Relaxed point defects in CdZnSn2O6 (R3)

Each is one defect in a periodic cell, named by the atoms that it adds and removes. Nearby atoms may have rearranged, and its site needn't be the most stable one. Unless it was free, the lattice is the bulk crystal's, which may come from another functional.

O in place of one Zn atom (Cd6O37Sn12Zn5, charge -2), loosely relaxed in r2SCAN:
60
Lattice="-2.6996 7.7932 -4.8123 -5.3993 6.2345 4.8123 5.3993 6.2345 4.8123" pbc="T T T"
O -2.026 6.111 -3.55
O -1.635 9.161 -3.455
Sn -2.675 7.753 -2.517
O -0.769 4.5 -1.337
O -0.991 7.779 -1.24
O -3.568 9.187 -1.203
O -0.852 10.992 -1.243
Zn 0.044 6.206 -0.471
Zn -2.71 10.89 -0.483
Cd 0.063 3.045 0.448
Cd -5.384 12.585 0.429
Cd 0.017 12.449 0.54
Cd -2.697 7.816 0.676
O -2.03 2.955 1.21
O -1.585 6.009 1.198
O 0.634 7.638 1.158
O -1.702 9.709 1.188
O 1.197 10.719 1.204
O -4.243 10.761 1.244
O -2.069 12.413 1.192
O -1.526 15.406 1.216
O 0.909 4.953 1.269
O -4.418 14.297 1.307
O 0.98 14.279 1.276
Sn -2.746 4.612 2.14
Sn -5.412 9.302 2.069
Sn 0.06 9.329 2.149
Sn -2.679 14.063 2.225
Sn 2.661 4.674 2.275
Sn -0.04 6.225 2.62
Sn 2.758 10.892 2.607
Sn -2.615 10.982 2.573
Sn 0.031 15.546 2.617
Sn -5.397 15.572 2.582
O -3.689 8.638 2.965
O -0.687 7.931 3.447
O 4.52 7.877 3.449
O -0.739 10.851 3.423
O -1.041 4.64 3.487
O -3.617 5.898 3.454
O 1.825 6.121 3.55
O 1.752 9.346 3.467
O -3.477 12.594 3.527
O -1.002 13.998 3.495
O -0.817 17.167 3.502
O 1.934 12.517 3.552
O -3.53 15.474 3.553
O -3.447 9.753 3.952
Zn 2.691 7.785 4.349
Zn -2.692 17.15 4.306
Zn 0.064 12.424 4.367
Cd -0.133 9.248 5.215
Cd -2.679 13.981 5.31
O 0.521 13.802 5.886
O 0.878 11.1 5.965
O -1.759 15.875 5.965
O -1.605 12.241 6.076
O -1.998 9.284 6.241
Sn -0.003 12.429 7.422
O -1.046 10.946 8.411

O in place of one Zn atom (Cd6O37Sn12Zn5, charge -4), loosely relaxed in r2SCAN:
60
Lattice="-2.6996 7.7932 -4.8123 -5.3993 6.2345 4.8123 5.3993 6.2345 4.8123" pbc="T T T"
O -2.123 6.093 -3.595
O -1.682 9.099 -3.535
Sn -2.746 7.733 -2.558
O -0.882 11.029 -1.516
O -0.995 4.648 -1.302
O -1.036 7.774 -1.299
O -3.586 9.188 -1.267
Zn 0.027 6.188 -0.488
Zn -2.699 10.883 -0.531
Cd -0.107 12.288 0.489
Cd -5.414 12.513 0.478
Cd 0.016 3.079 0.558
Cd -2.597 7.947 0.623
O -1.453 10.081 0.754
O -2.077 2.954 1.249
O 0.95 4.995 1.225
O 0.561 7.638 1.166
O 1.132 10.639 1.25
O -4.276 10.698 1.16
O -1.578 6.006 1.251
O -4.769 7.701 1.296
O -2.132 12.416 1.295
O -4.454 14.225 1.349
O 0.872 14.205 1.282
O -1.565 15.382 1.33
Sn -2.741 4.643 2.184
Sn 2.745 4.671 2.152
Sn -0.157 9.249 2.225
Sn -5.444 9.396 2.248
Sn -2.721 14.003 2.314
Sn -5.439 15.572 2.491
Sn 0.015 6.162 2.628
O -2.128 8.732 2.614
Sn -2.674 10.748 2.576
Sn 2.617 10.899 2.619
Sn -0.013 15.533 2.648
O -1.026 4.592 3.485
O -3.601 5.92 3.53
O 1.936 6.012 3.519
O 4.487 7.873 3.53
O 1.709 9.365 3.527
O -0.789 10.872 3.491
O -3.596 15.5 3.539
O -0.845 17.185 3.521
O -3.48 12.527 3.584
O 1.835 12.566 3.558
O -1.037 14.046 3.631
O -4.108 9.772 3.677
O -0.181 7.724 3.754
Zn 2.578 7.738 4.339
Zn -0.003 12.462 4.417
Zn -2.714 17.137 4.364
Cd -0.033 9.292 5.286
Cd -2.756 14.034 5.375
O -2.028 9.26 6.042
O 0.9 11.179 6.001
O -1.77 15.873 6.035
O -1.535 12.322 6.054
Sn 0.024 12.486 7.481
O -1.005 10.898 8.328

O in place of one Zn atom (Cd6O37Sn12Zn5, charge +1, atomic moments summing to 0.9 μB), loosely relaxed in r2SCAN:
60
Lattice="-2.6996 7.7932 -4.8123 -5.3993 6.2345 4.8123 5.3993 6.2345 4.8123" pbc="T T T"
O -2.024 6.106 -3.531
O -1.62 9.195 -3.516
Sn -2.685 7.786 -2.594
O -0.833 4.473 -1.291
O -0.993 7.799 -1.273
O -3.565 9.226 -1.253
O -0.809 11.032 -1.329
Zn -0.016 6.195 -0.604
Zn -2.636 10.869 -0.575
Cd -0.009 3.057 0.507
Cd -2.66 7.801 0.511
Cd -5.376 12.529 0.458
Cd -0.017 12.536 0.459
O 0.979 4.95 1.133
O -1.742 9.727 1.136
O -2.113 2.985 1.182
O -1.581 6.003 1.201
O -4.743 7.682 1.249
O 1.166 10.828 1.183
O -2.095 12.412 1.17
O 0.959 14.339 1.229
O -1.552 15.398 1.193
O -4.421 14.275 1.28
O 0.527 7.696 1.365
O -4.295 10.687 1.408
Sn -5.548 9.301 2.097
Sn 0.02 9.485 2.091
Sn -2.76 4.633 2.16
Sn 2.724 4.692 2.192
Sn -2.686 14.059 2.218
Sn -0.016 6.102 2.527
Sn -2.628 10.998 2.535
Sn -5.386 15.589 2.521
Sn 2.685 10.934 2.639
Sn 0.008 15.571 2.618
O -1.194 8.007 3.435
O -1.023 4.62 3.475
O -3.587 5.955 3.496
O 1.797 6.157 3.474
O 4.579 7.919 3.509
O -3.278 9.078 3.461
O 1.6 9.364 3.489
O -0.825 10.822 3.467
O -3.503 12.529 3.546
O 1.879 12.579 3.54
O -1.019 14.02 3.513
O -0.84 17.2 3.516
O -3.56 15.459 3.554
O -2.494 8.071 3.991
Zn -2.717 17.146 4.346
Zn 2.665 7.807 4.369
Zn 0.016 12.485 4.391
Cd 0.004 9.36 5.316
Cd -2.803 13.978 5.3
O 0.907 11.235 5.962
O -1.886 15.861 6.013
O -1.984 9.296 6.103
O -1.559 12.339 6.059
Sn 0.013 12.457 7.455
O -1.037 10.953 8.361

O in place of one Zn atom (Cd6O37Sn12Zn5, charge -1, atomic moments summing to 0.9 μB), loosely relaxed in r2SCAN:
60
Lattice="-2.6996 7.7932 -4.8123 -5.3993 6.2345 4.8123 5.3993 6.2345 4.8123" pbc="T T T"
O -2.036 6.103 -3.54
O -1.643 9.184 -3.492
Sn -2.678 7.768 -2.551
O -0.774 4.483 -1.317
O -0.996 7.78 -1.266
O -0.83 10.991 -1.269
O -3.567 9.209 -1.221
Zn 0.046 6.226 -0.461
Zn -2.681 10.901 -0.529
Cd -5.382 12.533 0.434
Cd -0.005 3.07 0.522
Cd 0.023 12.456 0.515
Cd -2.667 7.81 0.59
O 0.622 7.631 1.134
O -2.081 12.424 1.145
O -2.083 2.965 1.21
O -1.581 6.004 1.195
O -1.703 9.705 1.193
O 1.18 10.722 1.204
O -1.531 15.399 1.219
O 0.918 4.956 1.25
O -4.439 14.261 1.294
O 0.965 14.297 1.266
O -4.234 10.678 1.352
Sn -2.755 4.63 2.149
Sn -5.482 9.283 2.094
Sn 0.072 9.314 2.145
Sn -2.689 14.063 2.207
Sn 2.672 4.674 2.251
Sn -2.561 11.015 2.544
Sn -5.404 15.569 2.54
Sn -0.035 6.223 2.62
Sn 2.732 10.904 2.624
Sn 0.014 15.558 2.629
O -3.58 8.612 3.146
O -0.734 10.86 3.431
O -1.037 4.632 3.479
O -3.607 5.942 3.466
O 1.844 6.122 3.526
O -0.674 7.931 3.453
O 1.75 9.342 3.472
O 1.918 12.546 3.549
O -3.465 12.551 3.522
O -1.016 14 3.501
O -3.545 15.474 3.523
O -0.826 17.183 3.524
O -3.389 9.671 3.986
Zn -2.71 17.129 4.334
Zn 2.686 7.785 4.367
Zn 0.059 12.446 4.393
Cd -0.107 9.255 5.224
Cd -2.697 13.976 5.29
O 0.565 13.852 5.946
O 0.881 11.134 5.959
O -1.8 15.878 5.967
O -2.036 9.284 6.149
O -1.586 12.262 6.072
Sn -0.005 12.415 7.433
O -0.848 14.12 8.277
O -1.043 10.921 8.389

O in place of one Zn atom (Cd6O37Sn12Zn5, charge -3, atomic moments summing to 0.9 μB), loosely relaxed in r2SCAN:
60
Lattice="-2.6996 7.7932 -4.8123 -5.3993 6.2345 4.8123 5.3993 6.2345 4.8123" pbc="T T T"
O -2.114 6.09 -3.6
O -1.662 9.132 -3.509
Sn -2.733 7.742 -2.59
O -0.862 11.029 -1.395
O -0.96 4.63 -1.3
O -1.039 7.759 -1.303
O -3.585 9.182 -1.268
Zn 0.016 6.197 -0.468
Zn -2.734 10.88 -0.51
Cd 0.024 3.09 0.546
Cd -2.667 7.805 0.495
Cd -0.064 12.357 0.515
Cd -5.414 12.538 0.468
O -1.463 9.962 0.764
O -2.074 2.952 1.245
O -1.567 5.994 1.243
O 0.576 7.637 1.186
O -4.259 10.716 1.172
O 0.944 4.984 1.262
O -4.787 7.691 1.272
O 1.124 10.664 1.261
O -2.104 12.382 1.308
O 0.892 14.242 1.26
O -1.562 15.366 1.31
O -4.448 14.235 1.362
Sn -2.74 4.637 2.178
Sn 2.723 4.678 2.205
Sn -0.084 9.263 2.234
Sn -5.421 9.385 2.24
Sn -2.714 14.004 2.307
O -2.157 8.802 2.367
Sn -5.429 15.577 2.534
Sn 0.003 6.182 2.649
Sn -2.714 10.828 2.621
Sn 2.645 10.893 2.618
Sn -0.013 15.535 2.647
O -1.033 4.609 3.503
O -3.593 5.938 3.505
O 1.905 6.063 3.542
O 4.513 7.879 3.526
O 1.712 9.351 3.523
O -0.827 10.821 3.487
O 1.829 12.561 3.533
O -0.846 17.186 3.515
O -3.494 12.545 3.598
O -1.028 14.023 3.608
O -3.578 15.494 3.557
O -0.365 7.782 3.711
O -4.042 9.704 3.668
Zn 2.641 7.763 4.363
Zn -0.022 12.429 4.406
Zn -2.709 17.141 4.36
Cd -0.048 9.271 5.32
Cd -2.735 14.032 5.383
O 0.898 11.172 5.985
O -1.758 15.876 6.038
O -2.045 9.271 6.094
O -1.548 12.301 6.06
Sn 0.021 12.48 7.468
O -1.013 10.917 8.355

O in place of one Sn atom (Cd6O37Sn11Zn6, charge +2, atomic moments summing to 1.8 μB), loosely relaxed in r2SCAN:
60
Lattice="-2.6996 7.7932 -4.8123 -5.3993 6.2345 4.8123 5.3993 6.2345 4.8123" pbc="T T T"
O -2.25 6.515 -3.567
O -1.704 8.937 -3.606
O -2.714 7.781 -3.049
O -0.854 10.965 -1.363
O -0.881 4.621 -1.307
O -0.85 7.716 -1.127
O -3.559 9.428 -1.11
Zn 0.124 6.185 -0.412
Zn -2.681 11.035 -0.414
Cd -2.717 7.8 0.165
Cd 0.036 12.516 0.436
Cd -0.007 3.054 0.483
Cd -5.453 12.493 0.454
O -2.048 2.96 1.248
O 0.897 4.959 1.176
O -1.604 6.127 1.215
O -4.771 7.707 1.227
O -1.804 9.565 1.234
O 1.135 10.812 1.246
O -2.034 12.3 1.193
O -4.458 14.287 1.23
O 1.365 14.28 1.248
O -1.357 15.276 1.173
O 0.72 7.691 1.283
O -4.308 10.82 1.287
Sn 2.684 4.62 2.129
Sn -2.71 4.686 2.152
Sn -5.449 9.401 2.171
Sn 0.004 9.363 2.175
Sn -2.65 13.998 2.163
Sn 0.006 6.248 2.605
Sn -2.724 10.872 2.626
Sn -5.445 15.48 2.646
Sn 2.644 11.027 2.691
Sn 0.097 15.589 2.704
O -3.515 15.454 3.443
O -1.036 4.717 3.485
O -3.554 6.13 3.515
O 1.881 6.072 3.486
O -0.776 7.9 3.542
O 4.489 7.916 3.46
O -3.794 9.345 3.53
O 1.649 9.416 3.512
O -0.887 10.736 3.524
O -3.45 12.576 3.526
O -0.977 14.025 3.502
O -0.835 17.27 3.501
O 1.704 12.493 3.699
Zn -2.651 7.8 4.221
Zn 2.617 7.855 4.23
Zn -2.727 17.083 4.225
Zn -0.112 12.367 4.418
Cd -2.638 14.117 5.312
Cd -0.009 9.244 5.352
O -2.212 9.112 5.967
O -1.567 12.28 5.998
O -1.788 16.129 5.987
O 0.873 11.127 6.09
Sn -0.013 12.476 7.432
O -1.047 10.883 8.289

O in place of one Sn atom (Cd6O37Sn11Zn6, charge -2), loosely relaxed in r2SCAN:
60
Lattice="-2.6996 7.7932 -4.8123 -5.3993 6.2345 4.8123 5.3993 6.2345 4.8123" pbc="T T T"
O -2.207 6.276 -3.684
O -2.653 7.637 -3.675
O -0.875 4.584 -1.289
O -0.836 10.988 -1.316
O -0.804 7.736 -1.168
O -3.573 9.445 -1.185
Zn 0.091 6.181 -0.467
Zn -2.689 10.991 -0.452
Cd -2.694 7.802 0.063
Cd 0.028 12.444 0.521
Cd -5.415 12.51 0.468
Cd -0.005 3.002 0.567
O 0.83 14.357 1.069
O -2.077 3.032 1.212
O 0.909 4.946 1.201
O -1.602 6.105 1.241
O 1.135 10.719 1.244
O -2.064 12.334 1.222
O -4.774 7.705 1.261
O 0.699 7.683 1.31
O -1.783 9.605 1.25
O -4.321 10.821 1.315
O -4.39 14.274 1.253
O -1.525 15.398 1.26
Sn 2.682 4.648 2.192
Sn -2.717 4.693 2.17
Sn -0.015 9.342 2.212
Sn -5.427 9.383 2.204
Sn -2.651 14.023 2.234
Sn -0.032 6.239 2.598
Sn -2.701 10.884 2.614
Sn -5.462 15.479 2.625
Sn 0.144 15.548 2.623
Sn 2.64 11.008 2.699
O -1.048 4.728 3.52
O -3.55 6.108 3.516
O 1.815 6.075 3.499
O -0.841 7.889 3.55
O 4.521 7.927 3.491
O 1.672 9.333 3.52
O -3.761 9.383 3.535
O -0.878 10.749 3.546
O -0.992 14.049 3.542
O -3.529 15.472 3.514
O -0.812 17.251 3.498
O -3.417 12.555 3.569
O 1.711 12.436 3.654
Zn -2.682 17.122 4.245
Zn -2.714 7.816 4.323
Zn 2.656 7.751 4.359
Zn -0.069 12.427 4.406
Cd 0.005 9.307 5.334
Cd -2.663 14.117 5.345
O -4.079 7.595 5.863
O -1.774 16.054 6.031
O -2.056 9.221 6.074
O 0.87 11.167 6.11
O -1.59 12.311 6.058
Sn -0.011 12.496 7.46
O -1.041 10.916 8.322

O in place of one Sn atom (Cd6O37Sn11Zn6, charge -4), loosely relaxed in r2SCAN:
60
Lattice="-2.6996 7.7932 -4.8123 -5.3993 6.2345 4.8123 5.3993 6.2345 4.8123" pbc="T T T"
O -1.624 8.556 -3.034
O -0.863 4.581 -1.369
O -0.851 10.995 -1.279
O -3.657 9.44 -1.085
O -0.639 7.789 -0.877
Zn 0.109 6.108 -0.458
Zn -2.732 11.005 -0.45
Cd -2.681 7.753 -0.001
Cd -0.133 3.158 0.42
Cd 0.244 12.545 0.623
Cd -5.668 12.681 0.689
O 3.128 12.14 0.992
O 0.856 14.52 0.973
O -2.106 3.099 1.192
O 0.919 4.96 1.185
O -4.718 7.662 1.221
O 1.014 10.627 1.227
O -1.976 12.347 1.22
O -1.597 15.447 1.24
O -1.602 6.075 1.264
O -1.822 9.559 1.276
O -4.341 10.914 1.269
O -4.385 14.312 1.289
O 0.737 7.66 1.43
Sn -5.397 9.374 2.083
Sn 2.666 4.627 2.224
Sn -2.732 4.68 2.232
Sn -2.622 14.03 2.206
Sn -0.056 9.309 2.253
Sn 0.171 15.539 2.547
Sn -0.041 6.216 2.623
Sn -2.7 10.911 2.556
Sn 2.638 10.981 2.552
Sn -5.4 15.487 2.76
O -3.768 9.42 3.441
O -0.792 17.188 3.442
O 1.804 6.05 3.506
O -3.546 6.081 3.487
O 1.657 9.356 3.53
O -3.418 12.56 3.541
O -0.956 14.01 3.474
O -3.464 15.487 3.535
O -1.045 4.735 3.556
O -0.864 7.868 3.582
O -0.919 10.728 3.576
O 1.722 12.392 3.591
Zn 2.643 7.769 4.322
Zn -2.706 7.864 4.271
Zn -2.583 17.115 4.306
Zn -0.035 12.413 4.391
O -4.374 7.648 5.279
Cd -2.701 13.999 5.32
Cd -0.047 9.344 5.379
O -1.587 12.237 6.016
O -1.786 15.814 6.016
O -2.143 9.169 6.089
O 0.872 11.176 6.1
Sn -0.017 12.496 7.454
O -0.935 14.173 8.148
O -1.052 10.912 8.277

O in place of one Sn atom (Cd6O37Sn11Zn6, charge -6), loosely relaxed in r2SCAN:
60
Lattice="-2.6996 7.7932 -4.8123 -5.3993 6.2345 4.8123 5.3993 6.2345 4.8123" pbc="T T T"
O -1.991 6.242 -3.487
Sn -2.515 7.958 -2.526
O -0.871 4.552 -1.326
O -3.582 9.292 -1.244
O -1.171 7.757 -1.064
O -0.957 11.269 -1.146
Zn -0.065 6.306 -0.472
Zn -2.679 10.925 -0.309
Cd -0.013 3.154 0.38
Cd -5.426 12.415 0.461
Cd -0.092 12.57 0.511
Cd -2.737 7.759 0.581
O -4.355 14.2 0.978
O 1.083 1.473 1.105
O 1.146 10.738 1.124
O -2.118 2.969 1.173
O 0.607 7.61 1.245
O -4.262 10.706 1.2
O 0.894 4.928 1.338
O -1.585 6.002 1.278
O -1.808 9.61 1.332
O 1.042 14.316 1.303
O -1.577 15.326 1.261
O -2.121 12.282 1.414
Sn -5.458 9.325 2.068
Sn 0.04 9.34 2.103
Sn -2.741 4.623 2.206
Sn -2.857 13.993 2.261
Sn 2.695 10.982 2.506
Sn -0.018 15.501 2.611
Sn 0.011 6.189 2.696
Sn -2.687 10.728 2.921
O -3.898 9.069 3.237
O 4.452 7.891 3.417
O 1.71 9.402 3.437
O -0.634 10.863 3.359
O -1.077 4.62 3.502
O -3.582 6.048 3.481
O -0.797 7.924 3.479
O 1.881 12.557 3.502
O -0.943 13.914 3.481
O -0.886 17.175 3.465
O 1.821 6.253 3.57
O -3.639 12.404 3.564
O -3.743 18.85 3.729
O -3.352 15.064 3.848
Zn -3.101 16.954 3.881
Zn 2.654 7.843 4.341
Zn 0.082 12.441 4.333
Zn -2.608 7.888 4.914
O -2.469 9.903 4.905
Cd -0.062 9.33 5.217
Cd -2.645 13.856 5.449
O 0.518 13.814 5.938
O 0.925 11.177 6.015
O -1.794 15.878 6.016
O -1.6 12.151 6.152
O -1.314 9.038 6.934
Sn -2.664 10.516 6.912
Sn -0.045 12.433 7.482

O in place of one Sn atom (Cd6O37Sn11Zn6, charge +1, atomic moments summing to 0.9 μB), loosely relaxed in r2SCAN:
60
Lattice="-2.6996 7.7932 -4.8123 -5.3993 6.2345 4.8123 5.3993 6.2345 4.8123" pbc="T T T"
O -2.247 6.516 -3.575
O -1.702 8.945 -3.616
O -2.712 7.781 -3.053
O -0.842 10.966 -1.361
O -0.889 4.6 -1.305
O -0.844 7.733 -1.153
O -3.564 9.428 -1.129
Zn 0.112 6.195 -0.461
Zn -2.681 11.017 -0.429
Cd -2.712 7.793 0.152
Cd 0.037 12.508 0.442
Cd -0.012 3.063 0.49
Cd -5.444 12.499 0.466
O -2.056 2.97 1.247
O 0.905 4.959 1.178
O -1.602 6.118 1.225
O -4.797 7.709 1.242
O -1.803 9.581 1.243
O 1.136 10.798 1.235
O -2.032 12.308 1.185
O -4.438 14.294 1.215
O 1.366 14.278 1.24
O -1.354 15.284 1.179
O 0.725 7.697 1.291
O -4.316 10.82 1.302
Sn 2.682 4.616 2.136
Sn -2.712 4.693 2.16
Sn -5.452 9.394 2.177
Sn -0.006 9.364 2.173
Sn -2.646 13.996 2.165
Sn 0.005 6.248 2.591
Sn -2.716 10.871 2.622
Sn 2.633 11.027 2.699
Sn -5.441 15.461 2.655
Sn 0.103 15.6 2.711
O -3.497 15.46 3.437
O -1.035 4.722 3.491
O -3.561 6.133 3.522
O 1.875 6.072 3.493
O -0.779 7.895 3.545
O 4.479 7.911 3.478
O -3.793 9.347 3.538
O 1.643 9.407 3.515
O -0.886 10.732 3.536
O -3.424 12.57 3.525
O -0.976 14.034 3.5
O -0.835 17.278 3.514
O 1.699 12.483 3.67
Zn -2.653 7.802 4.225
Zn 2.611 7.853 4.237
Zn -2.725 17.085 4.231
Zn -0.097 12.378 4.405
Cd -2.637 14.107 5.309
Cd -0.012 9.249 5.351
O -2.208 9.107 5.976
O -1.577 12.267 6.003
O -1.795 16.124 5.992
O 0.873 11.125 6.1
Sn -0.02 12.483 7.424
O -1.046 10.886 8.295

O in place of one Sn atom (Cd6O37Sn11Zn6, charge -1, atomic moments summing to 0.9 μB), loosely relaxed in r2SCAN:
60
Lattice="-2.6996 7.7932 -4.8123 -5.3993 6.2345 4.8123 5.3993 6.2345 4.8123" pbc="T T T"
O -2.474 7.753 -3.938
O -1.594 8.929 -3.698
O -1.937 6.532 -3.519
O -0.865 4.588 -1.299
O -0.837 10.951 -1.305
O -3.572 9.441 -1.209
O -0.829 7.75 -1.109
Zn 0.085 6.188 -0.45
Zn -2.681 10.969 -0.441
Cd -2.725 7.813 0.093
Cd -5.305 12.454 0.427
Cd -0.029 3.044 0.519
Cd 0.042 12.474 0.562
O 0.714 14.443 1.073
O -2.083 3.053 1.215
O 0.908 4.925 1.212
O -1.585 6.119 1.231
O -4.809 7.693 1.233
O 1.169 10.755 1.24
O -2.067 12.326 1.224
O 0.736 7.682 1.313
O -1.768 9.6 1.269
O -4.278 10.762 1.31
O -4.433 14.293 1.253
O -1.585 15.446 1.291
Sn 2.664 4.613 2.217
Sn -2.715 4.718 2.154
Sn 0.009 9.346 2.197
Sn -5.431 9.37 2.195
Sn -2.666 14.008 2.226
Sn -0.014 6.241 2.596
Sn -2.695 10.864 2.636
Sn 2.649 11.004 2.716
Sn -5.441 15.446 2.696
Sn 0.109 15.596 2.658
O -1.035 4.726 3.507
O -3.546 6.144 3.486
O 1.823 6.057 3.515
O -0.808 7.893 3.546
O 4.516 7.916 3.484
O 1.676 9.35 3.517
O -1.008 14.052 3.543
O -3.532 15.442 3.53
O -0.825 17.291 3.511
O -3.774 9.348 3.561
O -0.867 10.739 3.562
O -3.437 12.542 3.557
O 1.717 12.471 3.599
Zn -2.683 17.075 4.238
Zn -2.673 7.788 4.278
Zn 2.624 7.782 4.367
Zn -0.055 12.428 4.384
Cd -0.078 9.323 5.345
Cd -2.626 14.094 5.353
O -2.22 9.121 6.042
O -1.77 16.099 6.017
O 0.869 11.164 6.084
O -1.606 12.253 6.065
Sn -0.022 12.478 7.437
O -1.022 10.877 8.332

O in place of one Sn atom (Cd6O37Sn11Zn6, charge -3, atomic moments summing to 0.9 μB), loosely relaxed in r2SCAN:
60
Lattice="-2.6996 7.7932 -4.8123 -5.3993 6.2345 4.8123 5.3993 6.2345 4.8123" pbc="T T T"
O -2.562 7.297 -3.753
O -0.865 4.564 -1.283
O -0.83 11.006 -1.285
O -0.806 7.742 -1.175
O -3.597 9.466 -1.196
Zn 0.069 6.178 -0.467
Zn -2.677 10.995 -0.46
Cd -2.707 7.806 0.017
Cd -5.367 12.533 0.459
Cd -0.032 2.989 0.591
Cd 0.099 12.52 0.597
O 0.742 14.486 1.025
O -2.106 3.099 1.189
O 0.909 4.957 1.204
O -1.601 6.124 1.23
O -1.8 9.615 1.235
O -2.052 12.361 1.229
O -4.742 7.692 1.266
O 0.677 7.692 1.303
O 1.112 10.707 1.258
O -4.317 10.818 1.302
O -4.392 14.29 1.256
O -1.628 15.479 1.318
Sn -2.723 4.723 2.175
Sn 2.676 4.659 2.221
Sn -0.044 9.343 2.203
Sn -5.402 9.366 2.206
Sn -2.666 14.046 2.25
Sn -0.035 6.252 2.591
Sn -2.699 10.906 2.6
Sn -5.492 15.501 2.605
Sn 0.122 15.574 2.586
Sn 2.651 10.94 2.694
O -1.038 4.737 3.512
O -3.533 6.122 3.518
O 1.798 6.093 3.495
O -0.869 7.898 3.536
O 4.541 7.93 3.494
O 1.646 9.309 3.524
O -3.743 9.41 3.521
O -0.877 10.774 3.537
O -0.989 14.049 3.539
O -3.562 15.465 3.549
O -0.807 17.26 3.489
O 1.73 12.397 3.629
O -3.436 12.558 3.566
Zn -2.673 17.1 4.238
Zn -2.729 7.846 4.368
Zn 2.644 7.765 4.367
Zn -0.044 12.452 4.422
Cd 0 9.363 5.32
Cd -2.685 14.066 5.341
O -4.057 7.693 5.861
O -2.083 18.417 5.879
O -2.004 9.267 6.116
O 0.871 11.206 6.111
O -1.582 12.308 6.075
O -1.775 15.919 6.074
Sn -0.008 12.498 7.494
O -1.043 10.923 8.339

O in place of one Sn atom (Cd6O37Sn11Zn6, charge -5, atomic moments summing to 0.9 μB), loosely relaxed in r2SCAN:
60
Lattice="-2.6996 7.7932 -4.8123 -5.3993 6.2345 4.8123 5.3993 6.2345 4.8123" pbc="T T T"
O -2.029 6.187 -3.522
Sn -2.547 7.913 -2.56
O -0.874 4.549 -1.307
O -3.59 9.277 -1.264
O -1.183 7.713 -1.117
O -0.934 11.237 -1.13
Zn -0.059 6.294 -0.477
Zn -2.686 10.9 -0.394
Cd -0.034 3.157 0.46
Cd -2.722 7.748 0.532
Cd -5.429 12.413 0.485
Cd -0.087 12.538 0.544
O -4.392 14.215 0.976
O 1.026 1.414 1.055
O -2.134 2.973 1.202
O -4.836 7.619 1.179
O 0.622 7.61 1.216
O -4.26 10.704 1.201
O 1.14 10.726 1.152
O -1.581 15.336 1.248
O 0.925 4.929 1.313
O -1.574 5.997 1.264
O -1.801 9.618 1.273
O 0.997 14.312 1.291
O -2.139 12.343 1.371
Sn -5.435 9.337 2.136
Sn 0.024 9.322 2.096
Sn 2.737 4.339 2.186
Sn -2.736 4.64 2.209
Sn -2.887 14.051 2.24
O -3.968 16.824 2.17
Sn 2.686 10.955 2.534
Sn -0.033 15.505 2.618
Sn 0.025 6.186 2.667
Sn -2.69 10.825 2.756
O -3.837 9.224 3.345
O 4.486 7.902 3.446
O -0.715 10.844 3.374
O -1.067 4.622 3.494
O -3.565 6.096 3.482
O 1.852 6.213 3.533
O -0.801 7.904 3.451
O 1.688 9.375 3.454
O 1.836 12.54 3.491
O -0.976 13.935 3.51
O -0.89 17.197 3.488
O -3.605 12.448 3.573
O -3.366 15.17 3.812
Zn -2.965 17.03 3.962
Zn 0.043 12.436 4.343
Zn 2.668 7.804 4.354
Zn -2.724 7.763 4.749
O -2.38 9.713 5.132
Cd -0.053 9.311 5.2
Cd -2.64 13.887 5.409
O 0.918 11.178 6.033
O -1.771 15.864 6.04
O -1.583 12.159 6.128
Sn -0.038 12.451 7.472
O -1.035 11.061 8.535

Cd in place of one O atom (Cd7O35Sn12Zn6, charge +2), loosely relaxed in r2SCAN:
60
Lattice="-2.6996 7.7932 -4.8123 -5.3993 6.2345 4.8123 5.3993 6.2345 4.8123" pbc="T T T"
O -1.53 9.122 -3.579
O -2.054 6.182 -3.533
Sn -2.781 7.833 -2.65
O -0.826 4.622 -1.287
O -3.545 9.301 -1.34
O -0.81 11.022 -1.269
Zn -2.706 11.006 -0.613
Cd -0.563 7.286 -0.548
Cd -5.396 12.492 0.487
Cd 0.036 12.516 0.523
Cd -0.176 2.873 0.63
Cd -2.978 7.903 0.59
O -1.665 9.567 1.147
O -2.076 12.399 1.079
O -2.187 3.11 1.233
O -1.609 6.212 1.243
O -4.233 10.696 1.154
O 1.16 10.77 1.226
O -4.443 14.345 1.191
O 0.917 14.436 1.183
O -1.558 15.46 1.177
O 0.715 7.677 1.265
O 0.846 4.799 1.396
Sn -2.668 14.061 2.116
Sn -2.762 4.793 2.184
Sn -5.449 9.415 2.19
Sn 0.07 9.369 2.217
Sn 2.699 4.674 2.269
Sn -2.572 10.912 2.395
Sn 2.696 10.97 2.637
Sn -5.361 15.614 2.61
Sn -0.054 15.678 2.619
Sn -0.036 6.275 2.653
O -0.817 10.835 3.439
O -3.392 12.537 3.438
O -1.006 14.05 3.449
O -1.098 4.751 3.497
O 1.82 6.137 3.514
O -3.585 6.254 3.478
O -0.818 7.962 3.526
O 4.529 7.966 3.53
O 1.694 9.425 3.535
O -3.738 9.548 3.532
O 1.888 12.652 3.543
O -3.468 15.486 3.48
O -0.866 17.34 3.519
Zn 2.614 7.807 4.325
Zn -0.049 12.469 4.339
Zn -2.683 7.86 4.358
Zn -4.509 11.325 4.362
Zn -2.704 17.159 4.366
Cd -0.015 9.42 5.336
Cd -2.608 14.089 5.272
O -2.103 9.258 6.033
O 0.885 11.313 6.01
O -1.636 12.279 6.05
O 0.427 13.966 6.019
O -1.78 15.976 6.035
Sn -0.069 12.518 7.451
O -1.027 10.949 8.367
